Relaxed structures from a DFT study of the reaction SiH2Cl2* → SiH2Cl* + Cl* on Si-terminated C54-TiSi2(111) precovered with 10.3 Cl per nm²

They can include metastable forms and reference structures, such as a clean host or a free molecule. Learned potentials proposed many of the starting structures, and made any amorphous part.

A slab (Cl14Si48Ti24), relaxed in rev-vdW-DF2 with the first 30 atoms held:
86
Lattice="11.8869 0 0 -3.2621 11.4608 0 0 0 25" pbc="T T F"
Si 0.07 2.651 6
Si 6.014 2.651 6
Si 2.945 6.471 6
Si 8.889 6.471 6
Si -0.123 10.292 6
Si 5.82 10.292 6
Si 3.042 1.896 6.934
Si 8.986 1.896 6.934
Si -0.026 5.716 6.934
Si 5.917 5.716 6.934
Si 2.849 9.536 6.934
Si 8.792 9.536 6.934
Ti 5.072 0.384 7.256
Ti 11.016 0.384 7.256
Ti 2.004 4.204 7.256
Ti 7.947 4.204 7.256
Ti -1.065 8.024 7.256
Ti 4.879 8.024 7.256
Ti -0.968 3.448 8.19
Ti 4.975 3.448 8.19
Ti 1.907 7.269 8.19
Ti 7.85 7.269 8.19
Ti -1.162 11.089 8.19
Ti 4.782 11.089 8.19
Si 1.062 1.936 8.512
Si 7.005 1.936 8.512
Si 3.937 5.757 8.512
Si 9.88 5.757 8.512
Si 0.868 9.577 8.512
Si 6.812 9.577 8.512
Si 3.942 1.223 9.431
Si 9.905 1.218 9.433
Si 0.953 5.033 9.435
Si 6.906 5.023 9.45
Si -2.157 8.86 9.467
Si 3.769 8.856 9.483
Si 2.945 3.489 9.7
Si 8.893 3.465 9.695
Si -0.147 7.263 9.696
Si 5.725 7.254 9.693
Si 2.68 11.143 9.713
Si 8.64 11.155 9.713
Si 5.931 2.72 10.493
Si 8.807 6.517 10.53
Si 0.002 2.683 10.58
Si -0.176 10.354 10.582
Si 5.773 10.37 10.586
Si 2.791 6.432 10.674
Ti -1.083 4.991 10.988
Ti 4.901 4.992 11.091
Ti 2.068 1.198 11.221
Ti 8.005 1.21 11.203
Ti 1.809 8.818 11.214
Ti 7.742 8.798 11.234
Ti 1.843 4.186 11.871
Ti 7.937 4.209 11.905
Ti -1.258 7.987 11.863
Ti 4.633 7.977 11.939
Ti 4.959 0.359 12.043
Ti 10.933 0.368 12.031
Si 6.84 6.445 11.997
Si -2.179 10.357 12.109
Si 3.764 10.382 12.117
Si 10.013 2.813 12.156
Si 3.943 2.871 12.153
Si 0.76 6.457 12.178
Si 6.191 2.549 12.844
Si 0.305 2.633 13.196
Si 9.524 5.711 13.178
Si 6.098 9.6 13.249
Si 0.183 9.51 13.251
Cl 2.74 8.015 13.452
Cl 3.032 0.417 13.565
Cl 9.025 0.448 13.605
Cl 5.09 6.121 13.578
Cl 8.885 7.886 13.601
Cl -3.077 10.953 14.154
Cl 2.836 11.129 14.215
Si 2.297 4.445 14.28
Cl 7.201 3.555 14.464
Cl 10.087 5.385 15.151
Cl 0.204 2.467 15.328
Cl 6.209 9.144 15.288
Cl 0.235 9.178 15.306
Cl 3.639 3.326 15.446
Cl 1.594 5.757 15.72
